Relaxed crystal structures

Ni2GaAl2 (P-3m1), relaxed in r2SCAN:
{"group": "P-3m1", "cell": {"a": 3.999, "c": 4.891}, "sites": [["Ni", "2d", "1/3", "2/3", 0.1486], ["Ga", "1a", 0, 0, 0], ["Al", "2d", "1/3", "2/3", 0.6479]]}

Ni2GaAl2 (P-3m1), relaxed in PBEsol:
{"group": "P-3m1", "cell": {"a": 3.992, "c": 4.889}, "sites": [["Ni", "2d", "1/3", "2/3", 0.1478], ["Ga", "1a", 0, 0, 0], ["Al", "2d", "1/3", "2/3", 0.6474]]}

Mg3Ga3Al (Imm2), relaxed in r2SCAN:
{"group": "Imm2", "cell": {"a": 3.213, "b": 4.357, "c": 18.606}, "sites": [["Mg", "2b", 0, 0.5, 0], ["Mg", "2a", 0, 0, 0.2048], ["Mg", "2a", 0, 0, 0.8013], ["Ga", "2a", 0, 0, 0.356], ["Ga", "2a", 0, 0, 0.6478], ["Ga", "2b", 0, 0.5, 0.4338], ["Al", "2b", 0, 0.5, 0.5715]]}
